Relaxed structures from a DFT study of Hf(CH3O)(MeCp)2(CH2) adsorbed on Si-terminated HfSi(210) (axes b < c < a)

They can include metastable forms and reference structures, such as a clean host or a free molecule. Learned potentials proposed many of the starting structures, and made any amorphous part.

A slab (C14H19Hf49OSi48), relaxed in rev-vdW-DF2 with the first 40 atoms held:
131
Lattice="14.6273 0 0 -0.3528 14.6231 0 0 0 25" pbc="T T F"
Si 0.354 1.42 6
Si 6.852 2.216 6
Si 11.236 5.076 6
Si 3.107 5.872 6
Si 7.491 8.732 6
Si 13.99 9.527 6
Si 3.746 12.387 6
Si 10.244 13.183 6
Hf 12.425 0.544 6.156
Hf 2.293 3.295 6.156
Hf 8.68 4.2 6.156
Hf 13.176 6.951 6.156
Hf 4.935 7.856 6.156
Hf 9.431 10.607 6.156
Hf 1.19 11.512 6.156
Hf 5.686 14.262 6.156
Hf 9.094 0.878 6.669
Hf 13.59 3.629 6.669
Hf 5.349 4.534 6.669
Hf 9.845 7.285 6.669
Hf 1.604 8.19 6.669
Hf 6.1 10.94 6.669
Hf 12.486 11.846 6.669
Hf 2.355 14.596 6.669
Si 4.535 1.957 6.825
Si 11.034 2.753 6.825
Si 0.79 5.613 6.825
Si 7.289 6.409 6.825
Si 11.673 9.269 6.825
Si 3.543 10.065 6.825
Si 7.928 12.925 6.825
Si -0.201 13.721 6.825
Si 4.901 0.217 8.543
Si 9.285 3.077 8.543
Si 1.156 3.873 8.543
Si 5.54 6.732 8.543
Si 12.038 7.528 8.543
Si 1.795 10.388 8.543
Si 8.293 11.184 8.543
Si 12.677 14.044 8.543
Hf 7.496 8.596 8.745
Hf 3.735 12.258 8.75
Hf 0.347 1.284 8.764
Hf 6.712 2.214 8.764
Hf 11.231 4.939 8.755
Hf 2.971 5.875 8.759
Hf 13.854 9.518 8.766
Hf 10.108 13.179 8.758
Hf 11.653 1.62 9.246
Hf 7.907 5.277 9.24
Hf 14.273 6.207 9.237
Hf 10.525 9.866 9.245
Hf 0.422 12.59 9.241
Hf 6.783 13.52 9.249
Hf 3.392 2.56 9.251
Si 13.502 3.585 9.348
Si 9.761 7.24 9.344
Hf 4.16 8.949 9.292
Si 12.444 11.764 9.349
Si 2.271 14.562 9.35
Si 9.05 0.798 9.353
Si 5.305 4.459 9.354
Si 1.562 8.101 9.406
Si 6.012 10.908 9.353
Hf 4.803 0.23 11.192
Hf 9.281 2.985 11.185
Hf 1.051 3.873 11.177
Hf 5.561 6.649 11.186
Hf 11.936 7.53 11.183
Si 6.394 9.22 11.232
Hf 1.737 10.315 11.175
Hf 8.208 11.197 11.178
Hf 12.671 13.959 11.184
Si 3.626 4.741 11.332
Si 2.597 12.885 11.337
Si 7.372 1.079 11.37
Si 13.826 1.918 11.371
Si 10.082 5.574 11.352
Si -0.129 8.388 11.36
Si 10.77 12.048 11.364
Hf 1.492 0.602 11.622
Hf 5.992 3.336 11.62
Hf 12.354 4.236 11.615
Hf 8.64 7.903 11.611
Hf 13.13 10.65 11.62
Hf 9.385 14.302 11.626
Hf 4.888 11.54 11.685
Hf 2.237 6.977 11.872
Si 7.762 5.29 12.046
Si 14.24 6.05 12.021
Si 0.258 12.625 12.039
Si 11.497 1.638 12.062
Si 3.406 2.414 12.069
Si 4.013 8.946 12.1
Si 10.544 9.722 12.064
Si 6.801 13.375 12.065
C 4.372 10.163 13.574
H 3.697 11.025 13.726
H 6.241 6.974 13.889
H 5.407 10.384 13.884
O 2.368 6.758 13.974
H 1.283 10.783 13.989
H 1.935 4.749 14.271
H 7.255 9.528 14.261
H 0.235 8.37 14.518
C 1.748 5.724 14.75
H 0.66 5.89 14.797
C 5.697 7.241 14.797
Hf 3.405 8.446 14.854
C 1.511 10.164 14.86
H 4.425 5.448 15.143
C 0.924 8.916 15.162
H 3.108 12.423 15.157
C 7.007 9.427 15.331
C 4.78 6.416 15.489
C 5.929 8.418 15.568
H 6.744 10.423 15.719
H 2.162 5.708 15.769
H 7.929 9.107 15.843
C 2.378 10.54 15.933
C 3.078 11.855 16.098
C 1.445 8.48 16.405
H 4.112 11.736 16.458
C 4.387 7.093 16.668
C 5.095 8.336 16.708
H 2.543 12.478 16.832
H 1.181 7.565 16.929
C 2.327 9.492 16.883
H 3.703 6.725 17.428
H 5.067 9.066 17.512
H 2.842 9.481 17.84

A slab (C14H19Hf49OSi48), relaxed in rev-vdW-DF2 with the first 40 atoms held:
131
Lattice="14.6273 0 0 -0.3528 14.6231 0 0 0 25" pbc="T T F"
Si 0.354 1.42 6
Si 6.852 2.216 6
Si 11.236 5.076 6
Si 3.107 5.872 6
Si 7.491 8.732 6
Si 13.99 9.527 6
Si 3.746 12.387 6
Si 10.244 13.183 6
Hf 12.425 0.544 6.156
Hf 2.293 3.295 6.156
Hf 8.68 4.2 6.156
Hf 13.176 6.951 6.156
Hf 4.935 7.856 6.156
Hf 9.431 10.607 6.156
Hf 1.19 11.512 6.156
Hf 5.686 14.262 6.156
Hf 9.094 0.878 6.669
Hf 13.59 3.629 6.669
Hf 5.349 4.534 6.669
Hf 9.845 7.285 6.669
Hf 1.604 8.19 6.669
Hf 6.1 10.94 6.669
Hf 12.486 11.846 6.669
Hf 2.355 14.596 6.669
Si 4.535 1.957 6.825
Si 11.034 2.753 6.825
Si 0.79 5.613 6.825
Si 7.289 6.409 6.825
Si 11.673 9.269 6.825
Si 3.543 10.065 6.825
Si 7.928 12.925 6.825
Si -0.201 13.721 6.825
Si 4.901 0.217 8.543
Si 9.285 3.077 8.543
Si 1.156 3.873 8.543
Si 5.54 6.732 8.543
Si 12.038 7.528 8.543
Si 1.795 10.388 8.543
Si 8.293 11.184 8.543
Si 12.677 14.044 8.543
Hf 6.717 2.217 8.744
Hf 10.115 13.169 8.748
Hf 0.355 1.28 8.764
Hf 11.235 4.94 8.758
Hf 2.971 5.863 8.756
Hf 7.484 8.597 8.766
Hf 13.854 9.518 8.764
Hf 3.752 12.251 8.759
Hf 11.656 1.624 9.249
Hf 3.39 2.548 9.242
Hf 7.913 5.276 9.245
Hf 14.27 6.206 9.246
Hf 4.164 8.935 9.238
Hf 10.527 9.865 9.242
Si 5.307 4.449 9.346
Si 9.764 7.24 9.348
Si 1.562 8.1 9.349
Si 12.454 11.761 9.35
Hf 0.428 12.592 9.251
Hf 6.797 13.514 9.289
Si 9.063 0.791 9.352
Si 13.511 3.583 9.353
Si 6.011 10.897 9.407
Si 2.28 14.55 9.351
Hf 4.814 0.235 11.179
Si 7.365 1.131 11.229
Hf 9.299 2.993 11.18
Hf 1.065 3.866 11.187
Hf 5.544 6.631 11.184
Hf 11.952 7.522 11.184
Hf 1.798 10.284 11.177
Hf 8.219 11.125 11.176
Hf 12.692 13.947 11.192
Si 10.769 12.046 11.332
Si 2.602 12.879 11.328
Si 13.832 1.913 11.369
Si 3.632 4.728 11.355
Si 10.088 5.574 11.364
Si -0.112 8.385 11.371
Si 6.339 9.215 11.365
Hf 1.494 0.588 11.617
Hf 5.994 3.343 11.616
Hf 12.375 4.244 11.626
Hf 2.242 6.97 11.616
Hf 8.633 7.899 11.618
Hf 13.143 10.645 11.622
Hf 9.373 14.307 11.681
Hf 4.873 11.552 11.878
Si 4.01 8.901 12.026
Si 10.563 9.704 12.042
Si 11.513 1.64 12.066
Si 3.411 2.398 12.054
Si 7.767 5.292 12.065
Si 14.292 6.05 12.062
Si 0.28 12.602 12.068
Si 6.801 13.373 12.096
C 8.018 13.753 13.567
H 8.897 13.097 13.706
H 8.575 0.174 13.874
H 8.314 10.319 13.933
O 4.639 11.736 13.976
H 4.217 0.092 14.162
H 6.613 1.312 14.168
H 3.146 10.33 14.305
C 3.509 11.279 14.73
H 2.698 12.024 14.672
H 10.331 11.987 14.653
C 7.861 10.719 14.844
H 5.915 9.636 14.932
Hf 6.322 12.789 14.866
C 4.966 0.03 14.952
C 6.223 0.677 14.964
C 6.62 10.323 15.396
C 8.494 11.633 15.741
C 9.905 12.127 15.658
H 8.901 1.096 15.794
H 3.789 11.117 15.782
H 9.997 13.189 15.931
C 6.902 0.351 16.173
C 4.5 13.91 16.157
H 10.538 11.55 16.352
H 3.64 13.328 16.474
C 8.216 0.905 16.633
C 6.436 11.032 16.607
C 7.598 11.841 16.814
C 5.684 14.123 16.91
H 8.065 1.865 17.151
H 8.719 0.228 17.339
H 5.592 10.945 17.287
H 7.802 12.458 17.685
H 5.882 13.723 17.9

A slab (C14H19Hf49OSi48), relaxed in rev-vdW-DF2 with the first 40 atoms held:
131
Lattice="14.6273 0 0 -0.3528 14.6231 0 0 0 25" pbc="T T F"
Si 0.354 1.42 6
Si 6.852 2.216 6
Si 11.236 5.076 6
Si 3.107 5.872 6
Si 7.491 8.732 6
Si 13.99 9.527 6
Si 3.746 12.387 6
Si 10.244 13.183 6
Hf 12.425 0.544 6.156
Hf 2.293 3.295 6.156
Hf 8.68 4.2 6.156
Hf 13.176 6.951 6.156
Hf 4.935 7.856 6.156
Hf 9.431 10.607 6.156
Hf 1.19 11.512 6.156
Hf 5.686 14.262 6.156
Hf 9.094 0.878 6.669
Hf 13.59 3.629 6.669
Hf 5.349 4.534 6.669
Hf 9.845 7.285 6.669
Hf 1.604 8.19 6.669
Hf 6.1 10.94 6.669
Hf 12.486 11.846 6.669
Hf 2.355 14.596 6.669
Si 4.535 1.957 6.825
Si 11.034 2.753 6.825
Si 0.79 5.613 6.825
Si 7.289 6.409 6.825
Si 11.673 9.269 6.825
Si 3.543 10.065 6.825
Si 7.928 12.925 6.825
Si -0.201 13.721 6.825
Si 4.901 0.217 8.543
Si 9.285 3.077 8.543
Si 1.156 3.873 8.543
Si 5.54 6.732 8.543
Si 12.038 7.528 8.543
Si 1.795 10.388 8.543
Si 8.293 11.184 8.543
Si 12.677 14.044 8.543
Hf 0.355 1.279 8.759
Hf 6.713 2.211 8.766
Hf 11.241 4.94 8.757
Hf 2.977 5.861 8.75
Hf 7.495 8.592 8.76
Hf 13.857 9.515 8.756
Hf 3.746 12.254 8.757
Hf 10.109 13.175 8.761
Hf 11.65 1.618 9.236
Hf 3.391 2.557 9.249
Hf 7.91 5.283 9.249
Hf 4.165 8.929 9.242
Hf 10.527 9.868 9.245
Hf 0.425 12.59 9.245
Hf 6.783 13.521 9.244
Hf 14.278 6.208 9.26
Si 6.021 10.897 9.347
Si 12.449 11.76 9.346
Si 9.052 0.793 9.353
Si 13.506 3.575 9.351
Si 5.311 4.454 9.355
Si 9.771 7.238 9.353
Si 1.578 8.095 9.406
Si 2.277 14.554 9.354
Hf 4.817 0.217 11.187
Hf 9.285 2.985 11.187
Hf 1.074 3.821 11.182
Hf 5.554 6.648 11.183
Hf 11.952 7.496 11.201
Hf 1.809 10.316 11.181
Hf 8.211 11.186 11.185
Hf 12.685 13.948 11.187
Si 3.633 4.732 11.33
Si 10.056 5.567 11.317
Si -0.093 8.424 11.292
Si 7.382 1.077 11.369
Si 13.824 1.91 11.354
Si 6.353 9.237 11.357
Si 10.78 12.038 11.364
Si 2.599 12.893 11.366
Hf 1.491 0.594 11.621
Hf 6.003 3.333 11.625
Hf 12.363 4.258 11.628
Hf 8.635 7.904 11.621
Hf 13.144 10.644 11.608
Hf 4.894 11.573 11.616
Hf 9.393 14.295 11.621
Hf 2.276 6.984 11.864
Si 11.499 1.638 12.033
Si 14.383 6.008 12.006
Si 4.041 8.998 12.021
Si 3.422 2.397 12.059
Si 7.753 5.301 12.074
Si 10.568 9.696 12.058
Si 0.277 12.606 12.066
Si 6.815 13.369 12.061
C 12.98 6.179 13.3
H 12.374 7.109 13.444
H 12.377 5.344 13.717
H 0.55 3.237 13.81
O 2.301 6.809 13.979
H 13.229 9.013 13.95
H 12.458 3.216 14.261
H 1.243 9.433 14.278
H 4.301 6.381 14.35
C 0.531 3.858 14.71
Hf 0.309 6.441 14.754
C 3.474 6.965 14.788
H 3.772 8.026 14.815
C 13.827 8.718 14.815
H 2.684 4.325 15.013
C 0.581 8.943 14.99
C 12.635 3.543 15.301
H 11.322 7.492 15.288
C 1.662 4.383 15.379
C 13.996 4.126 15.495
H 11.827 4.231 15.596
H 3.288 6.608 15.812
H 12.529 2.63 15.912
C 13.319 8.01 15.947
C 11.885 7.668 16.216
C 0.958 8.362 16.229
C 14.422 4.864 16.624
C 1.213 5.025 16.558
H 1.95 8.377 16.671
H 11.386 8.5 16.74
C 14.417 7.814 16.823
H 11.79 6.774 16.852
H 1.832 5.52 17.303
H 13.775 5.179 17.438
H 14.37 7.333 17.796

A slab (C14H19Hf49OSi48), relaxed in rev-vdW-DF2 with the first 40 atoms held:
131
Lattice="14.6273 0 0 -0.3528 14.6231 0 0 0 25" pbc="T T F"
Si 0.354 1.42 6
Si 6.852 2.216 6
Si 11.236 5.076 6
Si 3.107 5.872 6
Si 7.491 8.732 6
Si 13.99 9.527 6
Si 3.746 12.387 6
Si 10.244 13.183 6
Hf 12.425 0.544 6.156
Hf 2.293 3.295 6.156
Hf 8.68 4.2 6.156
Hf 13.176 6.951 6.156
Hf 4.935 7.856 6.156
Hf 9.431 10.607 6.156
Hf 1.19 11.512 6.156
Hf 5.686 14.262 6.156
Hf 9.094 0.878 6.669
Hf 13.59 3.629 6.669
Hf 5.349 4.534 6.669
Hf 9.845 7.285 6.669
Hf 1.604 8.19 6.669
Hf 6.1 10.94 6.669
Hf 12.486 11.846 6.669
Hf 2.355 14.596 6.669
Si 4.535 1.957 6.825
Si 11.034 2.753 6.825
Si 0.79 5.613 6.825
Si 7.289 6.409 6.825
Si 11.673 9.269 6.825
Si 3.543 10.065 6.825
Si 7.928 12.925 6.825
Si -0.201 13.721 6.825
Si 4.901 0.217 8.543
Si 9.285 3.077 8.543
Si 1.156 3.873 8.543
Si 5.54 6.732 8.543
Si 12.038 7.528 8.543
Si 1.795 10.388 8.543
Si 8.293 11.184 8.543
Si 12.677 14.044 8.543
Hf 7.497 8.596 8.743
Hf 0.347 1.284 8.764
Hf 6.712 2.214 8.764
Hf 11.23 4.94 8.755
Hf 2.971 5.875 8.76
Hf 13.855 9.519 8.766
Hf 3.735 12.258 8.75
Hf 10.108 13.179 8.758
Hf 11.654 1.62 9.246
Hf 7.907 5.277 9.239
Hf 14.273 6.208 9.235
Hf 10.525 9.866 9.244
Hf 0.423 12.59 9.242
Hf 6.783 13.52 9.249
Hf 3.392 2.561 9.252
Si 13.502 3.586 9.348
Si 9.761 7.241 9.344
Hf 4.16 8.949 9.293
Si 12.444 11.765 9.35
Si 9.05 0.798 9.353
Si 5.305 4.46 9.354
Si 1.562 8.101 9.408
Si 6.012 10.908 9.352
Si 2.272 14.562 9.351
Hf 4.803 0.232 11.193
Hf 9.281 2.985 11.185
Hf 1.05 3.875 11.177
Hf 5.558 6.65 11.188
Hf 11.935 7.531 11.182
Si 6.395 9.219 11.225
Hf 1.738 10.317 11.174
Hf 8.209 11.197 11.177
Hf 12.672 13.959 11.184
Si 3.623 4.746 11.34
Si 2.6 12.884 11.34
Si 7.372 1.08 11.37
Si 13.827 1.918 11.371
Si 10.082 5.575 11.351
Si -0.13 8.39 11.359
Si 10.77 12.048 11.364
Hf 1.493 0.602 11.622
Hf 5.991 3.337 11.621
Hf 12.353 4.237 11.614
Hf 8.639 7.903 11.612
Hf 13.13 10.651 11.621
Hf 9.385 14.303 11.626
Hf 4.891 11.539 11.685
Hf 2.232 6.984 11.878
Si 7.763 5.29 12.044
Si 14.237 6.051 12.016
Si 0.259 12.623 12.041
Si 11.498 1.638 12.062
Si 3.405 2.416 12.07
Si 4.012 8.95 12.104
Si 10.544 9.723 12.064
Si 6.802 13.376 12.065
C 4.41 10.154 13.578
H 3.755 11.03 13.742
H 6.173 6.838 13.881
H 5.452 10.352 13.881
O 2.318 6.801 13.987
H 1.488 10.979 14.086
H 7.268 9.385 14.182
H 1.822 4.807 14.295
H 0.255 8.628 14.46
C 1.662 5.791 14.766
H 0.579 5.99 14.803
C 5.648 7.15 14.786
Hf 3.411 8.455 14.861
C 1.645 10.305 14.932
C 0.964 9.088 15.147
H 4.31 5.417 15.186
C 7.057 9.286 15.26
H 3.569 12.324 15.365
C 4.709 6.376 15.507
C 5.942 8.329 15.532
H 7.982 8.921 15.737
H 6.856 10.291 15.662
H 2.068 5.769 15.788
C 2.518 10.551 16.038
C 3.322 11.789 16.293
C 1.422 8.545 16.376
C 4.365 7.089 16.68
C 5.123 8.302 16.686
H 1.079 7.625 16.841
H 4.264 11.564 16.818
C 2.361 9.46 16.927
H 2.752 12.488 16.925
H 3.676 6.763 17.455
H 5.135 9.05 17.475
H 2.858 9.355 17.889
